Relaxed structures from a DFT study of Zn on Os's site at the I2 stacking fault on (0001) in Os (P63/mmc)

They can include metastable forms and reference structures, such as a clean host or a free molecule. Learned potentials proposed many of the starting structures, and made any amorphous part.

A guest at one site (Os143Zn), relaxed in r2SCAN:
144
Lattice="8.2144 -4.7426 0 0 9.4852 0 -1.3691 -0.7904 25.9871" pbc="T T T"
Os 6.845 -3.953 2.113
Os 2.737 -1.581 2.11
Os 5.476 -1.582 2.117
Os 1.368 0.79 2.127
Os 4.106 0.79 2.112
Os 6.844 0.79 2.116
Os -0.001 3.161 2.11
Os 2.737 3.161 2.112
Os 5.475 3.161 2.114
Os 1.368 5.533 2.117
Os 4.106 5.532 2.116
Os -0.001 7.905 2.113
Os 4.107 -2.372 4.275
Os 6.844 -2.371 4.284
Os -0.001 -0.001 4.272
Os 2.739 -0.001 4.273
Os 5.476 -0.001 4.274
Os 1.369 2.372 4.273
Os 4.106 2.371 4.285
Os 6.844 2.37 4.274
Os -0.001 4.742 4.275
Os 2.737 4.743 4.274
Os 5.475 4.742 4.274
Os 1.369 7.113 4.284
Os 6.847 -3.955 6.439
Os 2.74 -1.578 6.438
Os 1.369 0.79 6.442
Os 4.106 0.787 6.44
Os 6.846 0.791 6.44
Os 0.004 3.162 6.438
Os 2.735 3.162 6.44
Os 5.473 3.16 6.45
Os 4.108 5.533 6.44
Os -0.001 7.907 6.439
Os 5.481 -1.584 6.452
Os 1.369 5.539 6.452
Os 4.11 -2.371 8.577
Os 6.861 -2.38 8.595
Os 0.006 0.004 8.569
Os 2.734 0.004 8.571
Os 5.48 0 8.576
Os 1.37 2.366 8.571
Os 4.094 2.363 8.595
Os 6.844 2.372 8.576
Os 0.002 4.745 8.577
Os 2.74 4.746 8.576
Os 5.476 4.741 8.576
Os 1.37 7.132 8.595
Os 5.47 -1.583 10.743
Os 6.842 0.789 10.733
Os 5.476 3.161 10.742
Os 1.364 5.529 10.743
Os 4.104 5.531 10.733
Os 6.78 -3.972 10.754
Os 2.783 -1.625 10.753
Zn 1.368 0.79 10.814
Os 4.165 0.771 10.755
Os -0.016 3.222 10.753
Os 2.75 3.222 10.755
Os -0.05 7.858 10.754
Os 5.507 -3.147 13.004
Os 1.371 -0.837 13.027
Os 4.09 -0.778 12.982
Os 6.851 -0.815 13.003
Os -0.039 1.606 13.027
Os 2.783 1.607 13.026
Os 5.454 1.592 13.003
Os 1.371 3.931 12.982
Os 4.106 3.927 13.003
Os 6.869 3.966 12.984
Os 0.028 6.343 13.004
Os 2.72 6.34 13.003
Os 4.108 -2.373 15.164
Os 6.846 -2.371 15.155
Os 0.002 0.001 15.16
Os 2.735 0.001 15.159
Os 5.477 -0.002 15.165
Os 1.368 2.368 15.159
Os 4.106 2.371 15.156
Os 6.842 2.37 15.164
Os -0.001 4.744 15.164
Os 2.737 4.744 15.165
Os 5.474 4.741 15.164
Os 1.369 7.114 15.155
Os 5.476 -3.162 17.303
Os 1.369 -0.789 17.306
Os 4.106 -0.79 17.296
Os 6.845 -0.79 17.303
Os 0.001 1.58 17.306
Os 2.736 1.58 17.307
Os 5.476 1.58 17.303
Os 1.369 3.951 17.296
Os 4.106 3.953 17.303
Os 6.847 3.953 17.296
Os -0.001 6.323 17.303
Os 2.739 6.323 17.303
Os 4.109 -2.371 19.473
Os 6.846 -2.371 19.467
Os 0 0 19.474
Os 2.74 0 19.471
Os 5.476 0 19.474
Os 1.37 2.372 19.471
Os 4.108 2.372 19.467
Os 6.846 2.372 19.472
Os 0.001 4.744 19.473
Os 2.738 4.743 19.474
Os 5.477 4.742 19.472
Os 1.37 7.114 19.467
Os 5.477 -3.162 21.632
Os 1.37 -0.79 21.632
Os 4.108 -0.79 21.627
Os 6.846 -0.79 21.63
Os 0.001 1.581 21.632
Os 2.739 1.581 21.634
Os 5.477 1.581 21.63
Os 1.37 3.953 21.627
Os 4.108 3.953 21.63
Os 6.846 3.953 21.628
Os 0 6.324 21.632
Os 2.739 6.324 21.63
Os 4.108 -2.371 23.788
Os 6.845 -2.371 23.783
Os 0 0 23.792
Os 2.739 0 23.785
Os 5.476 0 23.788
Os 1.369 2.372 23.785
Os 4.107 2.371 23.783
Os 6.845 2.371 23.786
Os 0 4.743 23.788
Os 2.738 4.742 23.788
Os 5.476 4.742 23.786
Os 1.369 7.114 23.783
Os 5.476 -3.163 25.948
Os 1.369 -0.791 25.944
Os 4.107 -0.791 25.946
Os 6.845 -0.791 25.948
Os 0 1.581 25.944
Os 2.738 1.581 25.95
Os 5.476 1.581 25.947
Os 1.369 3.952 25.946
Os 4.107 3.952 25.947
Os 6.846 3.952 25.941
Os -0.001 6.324 25.948
Os 2.738 6.323 25.948

A guest at one site (Os143Zn), relaxed in r2SCAN:
144
Lattice="8.2144 -4.7426 0 0 9.4852 0 -1.3691 -0.7904 25.9871" pbc="T T T"
Os 6.843 -3.952 2.113
Os 2.736 -1.58 2.124
Os 5.476 -1.581 2.113
Os 1.371 0.791 2.112
Os 4.106 0.791 2.113
Os 6.845 0.79 2.111
Os 0 3.16 2.124
Os 2.738 3.161 2.113
Os 5.478 3.163 2.125
Os 1.368 5.533 2.113
Os 4.107 5.533 2.111
Os -0.001 7.902 2.113
Os 4.104 -2.37 4.281
Os 6.843 -2.369 4.267
Os -0.001 0 4.285
Os 2.741 0.001 4.268
Os 5.476 0 4.274
Os 1.372 2.374 4.268
Os 4.109 2.372 4.28
Os 6.845 2.367 4.269
Os -0.001 4.739 4.281
Os 2.738 4.742 4.274
Os 5.472 4.744 4.269
Os 1.37 7.111 4.267
Os 6.85 -3.956 6.405
Os 2.729 -1.575 6.445
Os 5.475 -1.578 6.441
Os 1.366 0.789 6.405
Os 4.11 0.791 6.441
Os 6.844 0.788 6.441
Os 0 3.151 6.445
Os 2.74 3.164 6.441
Os 5.487 3.168 6.446
Os 1.371 5.53 6.441
Os 4.104 5.533 6.441
Os -0.001 7.91 6.405
Os 4.106 -2.369 8.581
Os 6.849 -2.361 8.583
Zn 0 0 8.632
Os 2.746 -0.008 8.584
Os 5.477 0.001 8.584
Os 1.366 2.382 8.584
Os 4.11 2.373 8.58
Os 6.836 2.37 8.585
Os 0.001 4.741 8.581
Os 2.739 4.743 8.584
Os 5.471 4.736 8.585
Os 1.38 7.111 8.583
Os 2.718 -1.578 10.732
Os 5.472 -1.602 10.745
Os 4.09 0.804 10.746
Os 6.861 0.795 10.747
Os -0.007 3.143 10.732
Os 2.741 3.14 10.746
Os 5.483 3.165 10.732
Os 1.349 5.54 10.745
Os 4.119 5.545 10.747
Os 6.791 -3.923 10.808
Os 1.421 0.821 10.809
Os -0.002 7.843 10.808
Os 5.484 -3.168 12.976
Os 1.355 -0.777 12.994
Os 4.128 -0.784 13.009
Os 6.838 -0.773 13.008
Os 0.004 1.562 12.994
Os 2.725 1.573 12.975
Os 5.477 1.565 13.007
Os 1.385 3.967 13.009
Os 4.094 3.96 13.007
Os 6.865 3.964 13
Os -0.002 6.333 12.976
Os 2.75 6.308 13.008
Os 4.1 -2.368 15.167
Os 6.842 -2.371 15.167
Os -0.001 0 15.168
Os 2.738 0 15.165
Os 5.475 -0.001 15.157
Os 1.369 2.372 15.165
Os 4.111 2.374 15.169
Os 6.845 2.37 15.165
Os -0.001 4.735 15.167
Os 2.737 4.742 15.157
Os 5.475 4.743 15.165
Os 1.367 7.111 15.167
Os 5.475 -3.161 17.299
Os 1.37 -0.792 17.303
Os 4.107 -0.79 17.309
Os 6.845 -0.791 17.308
Os -0.001 1.582 17.303
Os 2.739 1.581 17.298
Os 5.476 1.581 17.305
Os 1.369 3.952 17.309
Os 4.107 3.952 17.305
Os 6.843 3.951 17.307
Os 0.001 6.322 17.299
Os 2.737 6.323 17.308
Os 4.108 -2.371 19.472
Os 6.846 -2.372 19.475
Os 0 0 19.468
Os 2.738 0.002 19.471
Os 5.477 0 19.463
Os 1.37 2.37 19.471
Os 4.109 2.372 19.474
Os 6.846 2.373 19.471
Os 0 4.743 19.472
Os 2.739 4.743 19.463
Os 5.478 4.743 19.471
Os 1.369 7.115 19.475
Os 5.477 -3.161 21.628
Os 1.37 -0.79 21.631
Os 4.108 -0.79 21.633
Os 6.845 -0.79 21.632
Os 0.001 1.581 21.631
Os 2.739 1.581 21.628
Os 5.477 1.581 21.631
Os 1.37 3.953 21.633
Os 4.108 3.953 21.631
Os 6.846 3.953 21.641
Os 0.001 6.324 21.628
Os 2.738 6.324 21.632
Os 4.107 -2.371 23.787
Os 6.845 -2.371 23.79
Os 0.001 0.001 23.781
Os 2.738 0 23.786
Os 5.476 0 23.783
Os 1.369 2.371 23.786
Os 4.108 2.372 23.79
Os 6.846 2.371 23.783
Os 0 4.742 23.787
Os 2.738 4.742 23.783
Os 5.476 4.743 23.783
Os 1.369 7.114 23.79
Os 5.477 -3.162 25.94
Os 1.368 -0.79 25.941
Os 4.107 -0.79 25.948
Os 6.845 -0.791 25.947
Os 0 1.58 25.941
Os 2.739 1.581 25.945
Os 5.476 1.582 25.941
Os 1.369 3.952 25.948
Os 4.108 3.951 25.941
Os 0 6.324 25.94
Os 2.737 6.324 25.947
Os 6.846 3.952 25.955

A guest at one site (Os143Zn), relaxed in r2SCAN:
144
Lattice="8.2144 -4.7426 0 0 9.4852 0 -1.3691 -0.7904 25.9871" pbc="T T T"
Os 6.841 -3.953 2.111
Os 2.739 -1.584 2.11
Os 5.478 -1.583 2.119
Os 1.368 0.79 2.123
Os 4.111 0.79 2.11
Os 6.845 0.79 2.112
Os -0.002 3.164 2.11
Os 2.739 3.165 2.11
Os 5.474 3.16 2.118
Os 1.369 5.536 2.119
Os 4.107 5.532 2.112
Os -0.003 7.901 2.111
Os -0.003 -0.002 4.239
Os 2.74 -0.001 4.238
Os 1.369 2.373 4.238
Os 4.109 -2.37 4.272
Os 6.852 -2.376 4.281
Os 5.476 -0.003 4.273
Os 4.101 2.367 4.281
Os 6.842 2.372 4.272
Os 0.002 4.744 4.272
Os 2.736 4.744 4.273
Os 5.475 4.739 4.272
Os 1.368 7.121 4.281
Os 6.832 -3.947 6.445
Os 2.743 -1.597 6.446
Os 5.476 -1.58 6.446
Zn 1.37 0.791 6.419
Os 4.121 0.796 6.445
Os 6.846 0.791 6.444
Os -0.011 3.174 6.446
Os 2.75 3.171 6.445
Os 5.478 3.163 6.447
Os 1.369 5.532 6.446
Os 4.108 5.533 6.444
Os -0.002 7.89 6.445
Os 4.113 -2.373 8.588
Os 6.853 -2.374 8.579
Os 0.008 0.005 8.617
Os 2.73 0.007 8.618
Os 5.481 -0.002 8.588
Os 1.371 2.361 8.618
Os 4.103 2.369 8.579
Os 6.842 2.37 8.589
Os 0.001 4.748 8.588
Os 2.739 4.748 8.588
Os 5.473 4.741 8.589
Os 1.371 7.122 8.579
Os 5.463 -1.577 10.741
Os 1.362 0.786 10.735
Os 6.839 0.787 10.75
Os 5.483 3.165 10.745
Os 1.366 5.52 10.741
Os 4.101 5.529 10.75
Os 6.839 -3.975 10.753
Os 2.755 -1.574 10.754
Os 4.109 0.766 10.751
Os 0.014 3.173 10.754
Os 2.718 3.176 10.751
Os -0.023 7.91 10.753
Os 5.49 -3.157 13.002
Os 1.374 -0.808 13.008
Os 4.105 -0.787 12.998
Os 6.852 -0.798 13.001
Os -0.013 1.594 13.008
Os 2.759 1.593 13.01
Os 5.47 1.587 13
Os 1.371 3.949 12.998
Os 4.109 3.943 13
Os 6.851 3.955 12.999
Os 0.012 6.333 13.002
Os 2.735 6.334 13.001
Os 4.107 -2.373 15.165
Os 6.844 -2.372 15.164
Os 0 0 15.163
Os 2.736 0 15.161
Os 5.476 -0.001 15.166
Os 1.368 2.37 15.161
Os 4.107 2.371 15.164
Os 6.844 2.369 15.164
Os -0.002 4.743 15.165
Os 2.737 4.743 15.166
Os 5.474 4.742 15.164
Os 1.368 7.113 15.164
Os 5.476 -3.163 17.304
Os 1.368 -0.79 17.303
Os 4.106 -0.791 17.3
Os 6.845 -0.79 17.304
Os 0 1.58 17.303
Os 2.736 1.58 17.304
Os 5.476 1.58 17.302
Os 1.369 3.951 17.3
Os 4.106 3.952 17.302
Os 6.846 3.953 17.3
Os -0.002 6.324 17.304
Os 2.738 6.323 17.304
Os 4.109 -2.37 19.472
Os 6.846 -2.371 19.47
Os 0 0 19.479
Os 2.74 0 19.47
Os 5.476 0 19.472
Os 1.37 2.372 19.47
Os 4.108 2.372 19.47
Os 6.845 2.372 19.471
Os 0.002 4.743 19.472
Os 2.738 4.743 19.472
Os 5.477 4.742 19.471
Os 1.37 7.114 19.47
Os 5.476 -3.162 21.632
Os 1.37 -0.79 21.629
Os 4.108 -0.791 21.631
Os 6.846 -0.789 21.631
Os 0.001 1.582 21.629
Os 2.739 1.581 21.632
Os 5.477 1.582 21.63
Os 1.369 3.953 21.631
Os 4.108 3.952 21.63
Os 6.846 3.953 21.628
Os 0 6.324 21.632
Os 2.739 6.324 21.631
Os 4.108 -2.372 23.786
Os 6.845 -2.371 23.781
Os 0 0 23.795
Os 2.738 0.001 23.781
Os 5.476 0 23.787
Os 1.369 2.371 23.781
Os 4.107 2.371 23.784
Os 6.845 2.372 23.782
Os 0 4.743 23.786
Os 2.738 4.743 23.787
Os 5.477 4.742 23.782
Os 1.369 7.114 23.781
Os 1.371 -0.791 25.944
Os 4.107 -0.791 25.946
Os 6.845 -0.79 25.946
Os 0 1.583 25.944
Os 5.476 1.581 25.945
Os 1.369 3.952 25.946
Os 4.107 3.952 25.945
Os 6.844 3.951 25.944
Os 2.739 6.323 25.946
Os 5.477 -3.163 25.952
Os 2.737 1.58 25.952
Os 0 6.325 25.952

A guest at one site (Os143Zn), relaxed in r2SCAN:
144
Lattice="8.2144 -4.7426 0 0 9.4852 0 -1.3691 -0.7904 25.9871" pbc="T T T"
Os 6.831 -3.947 2.116
Os 2.74 -1.596 2.116
Os 5.474 -1.58 2.115
Zn 1.369 0.79 2.121
Os 4.121 0.796 2.116
Os 6.844 0.79 2.116
Os -0.013 3.171 2.116
Os 2.75 3.171 2.116
Os 5.477 3.162 2.115
Os 1.369 5.53 2.115
Os 4.107 5.532 2.116
Os -0.003 7.889 2.116
Os 4.108 -2.371 4.279
Os 6.852 -2.376 4.268
Os -0.002 -0.001 4.315
Os 2.739 -0.001 4.315
Os 5.477 -0.002 4.279
Os 1.369 2.372 4.315
Os 4.1 2.367 4.268
Os 6.843 2.371 4.279
Os 0.001 4.744 4.279
Os 2.737 4.744 4.279
Os 5.475 4.74 4.279
Os 1.369 7.122 4.268
Os 5.48 -1.583 6.439
Os 1.369 0.79 6.435
Os 6.846 0.791 6.447
Os 5.473 3.16 6.441
Os 1.369 5.538 6.439
Os 4.108 5.534 6.447
Os 6.843 -3.952 6.451
Os 2.74 -1.583 6.451
Os 4.11 0.791 6.451
Os -0.001 3.164 6.451
Os 2.74 3.164 6.451
Os -0.001 7.902 6.451
Os 4.109 -2.371 8.586
Os 6.846 -2.371 8.581
Os -0.001 0 8.587
Os 2.74 0 8.588
Os 5.477 0 8.586
Os 1.37 2.373 8.588
Os 4.108 2.372 8.58
Os 6.847 2.372 8.586
Os 0.001 4.744 8.586
Os 2.739 4.743 8.586
Os 5.477 4.743 8.586
Os 1.37 7.114 8.581
Os 5.47 -1.58 10.746
Os 1.363 0.787 10.735
Os 6.84 0.787 10.745
Os 5.475 3.161 10.748
Os 1.367 5.527 10.746
Os 4.101 5.53 10.745
Os 6.844 -3.96 10.753
Os 2.739 -1.581 10.754
Os 4.106 0.784 10.753
Os 0.001 3.163 10.754
Os 2.732 3.164 10.753
Os -0.008 7.907 10.753
Os 5.485 -3.16 13.003
Os 1.377 -0.796 13.001
Os 4.108 -0.789 12.997
Os 6.852 -0.794 13
Os -0.001 1.59 13.001
Os 2.744 1.585 13.005
Os 5.476 1.586 12.999
Os 4.112 3.949 12.999
Os 1.371 3.952 12.997
Os 6.846 3.952 12.996
Os 0.005 6.33 13.003
Os 2.738 6.331 13
Os 4.107 -2.372 15.162
Os 6.845 -2.372 15.161
Os -0.001 -0.001 15.167
Os 2.737 0 15.161
Os 5.475 -0.001 15.162
Os 1.369 2.37 15.161
Os 4.106 2.37 15.162
Os 6.845 2.37 15.161
Os -0.001 4.743 15.162
Os 2.737 4.742 15.162
Os 5.475 4.742 15.161
Os 1.368 7.114 15.161
Os 5.475 -3.163 17.304
Os 1.369 -0.79 17.299
Os 4.107 -0.791 17.301
Os 6.844 -0.79 17.302
Os 0 1.58 17.299
Os 2.737 1.58 17.304
Os 5.476 1.58 17.301
Os 1.369 3.952 17.301
Os 4.106 3.953 17.301
Os 6.845 3.952 17.298
Os -0.001 6.323 17.304
Os 2.738 6.322 17.302
Os 4.109 -2.371 19.47
Os 6.846 -2.372 19.464
Os 0 0 19.482
Os 2.738 0.001 19.465
Os 5.477 0 19.472
Os 1.37 2.371 19.465
Os 4.108 2.371 19.468
Os 6.846 2.373 19.465
Os 0.001 4.744 19.47
Os 2.739 4.743 19.472
Os 5.478 4.743 19.465
Os 1.369 7.115 19.464
Os 5.478 -3.162 21.638
Os 1.371 -0.791 21.628
Os 4.108 -0.79 21.628
Os 6.846 -0.79 21.629
Os 0.001 1.583 21.628
Os 2.738 1.581 21.638
Os 5.477 1.581 21.629
Os 1.37 3.953 21.628
Os 4.108 3.953 21.629
Os 6.845 3.952 21.628
Os 0.001 6.325 21.638
Os 2.739 6.324 21.629
Os 4.11 -2.373 23.791
Os 6.844 -2.368 23.779
Os 0 0 23.794
Os 2.742 -0.001 23.78
Os 5.476 0 23.785
Os 1.37 2.375 23.78
Os 4.105 2.37 23.79
Os 6.843 2.369 23.78
Os 0 4.746 23.791
Os 2.738 4.743 23.785
Os 5.473 4.742 23.78
Os 1.371 7.112 23.779
Os 2.74 -3.161 25.944
Os 1.369 -0.789 25.91
Os 4.109 -0.792 25.944
Os 0.001 1.58 25.91
Os 5.474 1.581 25.944
Os 4.106 3.95 25.944
Os -1.368 3.954 25.944
Os 1.368 3.954 25.944
Os 6.846 3.952 25.91
Os 5.484 -3.166 25.953
Os 2.731 1.577 25.953
Os 0 6.332 25.953

A guest at one site (Os143Zn), relaxed in r2SCAN:
144
Lattice="8.2144 -4.7426 0 0 9.4852 0 -1.3691 -0.7904 25.9871" pbc="T T T"
Os 2.73 -1.577 2.109
Os 5.473 -1.582 2.119
Os 4.107 0.793 2.119
Os 6.846 0.787 2.12
Os -0.001 3.153 2.109
Os 2.741 3.16 2.119
Os 5.482 3.165 2.109
Os 1.366 5.53 2.119
Os 4.105 5.535 2.12
Os 6.844 -3.954 2.152
Os 1.368 0.79 2.151
Os -0.002 7.904 2.152
Os 4.103 -2.37 4.271
Os 6.843 -2.37 4.283
Os 0 0 4.265
Os 2.741 0.001 4.282
Os 5.476 0 4.277
Os 1.371 2.373 4.282
Os 4.109 2.372 4.274
Os 6.844 2.367 4.283
Os -0.001 4.739 4.271
Os 2.738 4.742 4.277
Os 5.472 4.743 4.283
Os 1.369 7.111 4.283
Os 6.844 -3.951 6.447
Os 2.738 -1.58 6.438
Os 5.477 -1.58 6.446
Os 1.37 0.791 6.448
Os 4.108 0.79 6.446
Os 6.846 0.791 6.447
Os 0.001 3.162 6.438
Os 2.738 3.163 6.446
Os 5.478 3.162 6.438
Os 1.37 5.533 6.446
Os 4.108 5.533 6.447
Os 0 7.903 6.447
Os 4.107 -2.37 8.586
Os 6.846 -2.371 8.59
Os 0.001 0.001 8.577
Os 2.739 0.001 8.589
Os 5.477 0 8.585
Os 1.37 2.371 8.589
Os 4.109 2.372 8.586
Os 6.846 2.373 8.59
Os 0.001 4.742 8.586
Os 2.739 4.743 8.585
Os 5.478 4.743 8.59
Os 1.369 7.115 8.59
Os 6.839 -3.95 10.749
Os 2.732 -1.584 10.743
Os 5.474 -1.584 10.745
Os 4.103 0.79 10.746
Os 6.844 0.79 10.747
Os -0.006 3.158 10.743
Os 2.736 3.158 10.746
Os 5.469 3.157 10.743
Os 1.365 5.533 10.745
Os 4.106 5.532 10.747
Os -0.001 7.897 10.749
Os 1.368 0.79 10.753
Os 5.478 -3.161 12.998
Os 1.371 -0.785 12.999
Os 4.113 -0.786 13.002
Os 6.847 -0.784 13.002
Os 0.006 1.58 12.999
Os 2.738 1.581 12.998
Os 5.482 1.58 13.001
Os 1.375 3.955 13.002
Os 4.109 3.958 13.001
Os 6.851 3.956 13.012
Os 0.001 6.325 12.998
Os 2.744 6.322 13.002
Os 4.106 -2.371 15.162
Os 6.844 -2.371 15.163
Os -0.001 -0.001 15.159
Os 2.738 0 15.162
Os 5.475 -0.001 15.161
Os 1.368 2.371 15.162
Os 4.107 2.371 15.164
Os 6.845 2.371 15.159
Os -0.001 4.741 15.162
Os 2.737 4.742 15.161
Os 5.475 4.742 15.159
Os 1.368 7.113 15.163
Os 5.476 -3.162 17.296
Os 1.368 -0.791 17.296
Os 4.107 -0.791 17.302
Os 6.845 -0.792 17.302
Os -0.001 1.58 17.296
Os 2.739 1.581 17.3
Os 5.476 1.581 17.297
Os 1.369 3.952 17.302
Os 4.107 3.952 17.297
Os 6.845 3.952 17.311
Os 0 6.323 17.296
Os 2.737 6.324 17.302
Os 4.108 -2.371 19.47
Os 6.846 -2.372 19.478
Os 0.003 0.002 19.467
Os 2.739 0.001 19.469
Os 5.477 0.001 19.469
Os 1.371 2.371 19.469
Os 4.11 2.373 19.479
Os 6.846 2.369 19.467
Os 0.001 4.743 19.47
Os 2.739 4.743 19.469
Os 5.475 4.745 19.467
Os 1.369 7.115 19.478
Os 5.476 -3.159 21.625
Os 1.373 -0.789 21.625
Os 4.108 -0.79 21.628
Os 6.846 -0.793 21.636
Os 0.003 1.584 21.625
Os 2.741 1.583 21.635
Os 5.476 1.578 21.626
Os 1.37 3.953 21.628
Os 4.105 3.954 21.626
Os 6.847 3.953 21.637
Os 0.002 6.322 21.625
Os 2.736 6.326 21.636
Os 4.105 -2.37 23.782
Os 6.845 -2.38 23.793
Os 0 0 23.751
Os 2.74 0.002 23.782
Os 5.477 -0.003 23.782
Os 1.372 2.372 23.782
Os 4.115 2.376 23.792
Os 6.844 2.373 23.751
Os -0.001 4.74 23.782
Os 2.736 4.744 23.782
Os 5.478 4.741 23.751
Os 1.361 7.118 23.793
Os 5.472 -3.145 25.947
Os 1.384 -0.796 25.946
Os 4.107 -0.79 25.948
Os 6.845 -0.789 25.947
Os 0.003 1.597 25.946
Os 2.737 1.58 25.947
Os 5.464 1.57 25.947
Os 4.091 3.947 25.947
Os 1.369 3.952 25.948
Zn 6.845 3.952 25.947
Os 0.012 6.312 25.947
Os 2.739 6.323 25.947
